Relaxed structures: P42/mnm TaO2(100) on P-3m1 ZrSe2(0001)

6 cells of TaO2(100) on 7 of ZrSe2(0001), with [013] along [5-4-10]; the film is strained by +1.6% and +1.5% in the plane and −2.1% along its normal. The learned potential PET-MAD placed the film on the substrate, for up to three pairs of terminations. DFT then relaxed up to 6 Å on each side of the interface, with the rest of the substrate held and the rest of the film rigid, and the same atoms of each slab alone.

The strained slab of P42/mnm TaO2(100) alone (60 O and 30 Ta atoms), relaxed in r2SCAN+rVV10:
90
Lattice="-1.898 9.862 0 -7.5918 -6.5747 0 0 0 25.6" pbc="T T F"
O -7.439 1.199 6.725
O -3.738 4.6 6.722
O -5.928 -1.15 6.975
O -0.295 -0.184 7.016
O -2.19 2.004 7.016
O -5.853 6.427 6.976
Ta -4.585 -1.985 7.975
Ta -8.218 2.375 8.014
Ta -2.689 3.658 8.013
Ta -0.875 1.228 8.098
Ta -6.482 0.333 8.211
Ta -4.461 5.666 8.208
O -6.528 -5.531 8.791
O -2.71 -2.211 8.837
O -4.54 -0.099 8.842
O -0.781 3.174 8.79
O -6.441 2.289 8.878
O -2.521 5.427 8.878
O -5.589 -2.854 9.291
O -3.675 2.638 9.316
O -1.776 8.116 9.315
O -7.511 -0.705 9.406
O -1.856 0.379 9.447
O -5.636 4.8 9.408
Ta -5.602 -4.624 10.412
Ta -7.345 -2.611 10.412
Ta -3.698 0.871 10.433
Ta -3.53 8.347 10.432
Ta -5.394 2.892 10.465
Ta -1.775 6.381 10.464
O -7.35 -4.38 11.435
O -3.485 -1.036 11.396
O -7.288 3.346 11.385
O -1.594 4.435 11.383
O -5.427 1.123 11.488
O -3.524 6.602 11.493
O -4.446 -3.778 11.804
O -6.343 -1.594 11.805
O -0.679 -0.47 11.827
O -8.183 0.584 11.815
O -2.536 1.657 11.839
O -4.45 3.957 11.807
Ta -4.578 -1.976 12.85
Ta -6.476 0.215 12.85
Ta -0.782 1.311 12.85
Ta -8.374 2.407 12.85
Ta -2.68 3.503 12.85
Ta -4.578 5.694 12.85
O -6.627 -5.672 13.923
O -2.831 -2.385 13.923
O -4.729 -0.193 13.923
O -6.627 1.998 13.923
O -0.933 3.094 13.923
O -2.831 5.285 13.923
O -5.641 -2.899 14.279
O -7.539 -0.707 14.279
O -1.845 0.389 14.279
O -3.743 2.58 14.279
O -5.641 4.772 14.279
O -1.845 8.059 14.279
Ta -5.543 -4.729 15.266
Ta -7.441 -2.538 15.266
Ta -1.747 -1.442 15.266
Ta -3.645 0.75 15.266
Ta -5.543 2.941 15.266
Ta -1.747 6.229 15.266
O -7.314 -4.345 16.356
O -3.518 -1.057 16.356
O -5.416 1.134 16.356
O -7.314 3.326 16.356
O -1.62 4.422 16.356
O -3.518 6.613 16.356
O -4.562 -3.889 16.854
O -6.46 -1.697 16.854
O -0.766 -0.602 16.854
O -8.358 0.494 16.854
O -2.664 1.59 16.854
O -4.562 3.782 16.854
Ta -4.588 -1.992 17.622
Ta -6.486 0.199 17.622
Ta -0.792 1.295 17.622
Ta -8.384 2.391 17.622
Ta -2.69 3.487 17.622
Ta -4.588 5.678 17.622
O -7.158 -6.136 18.858
O -3.362 -2.848 18.858
O -5.26 -0.657 18.858
O -7.158 1.535 18.858
O -1.464 2.631 18.858
O -3.362 4.822 18.858
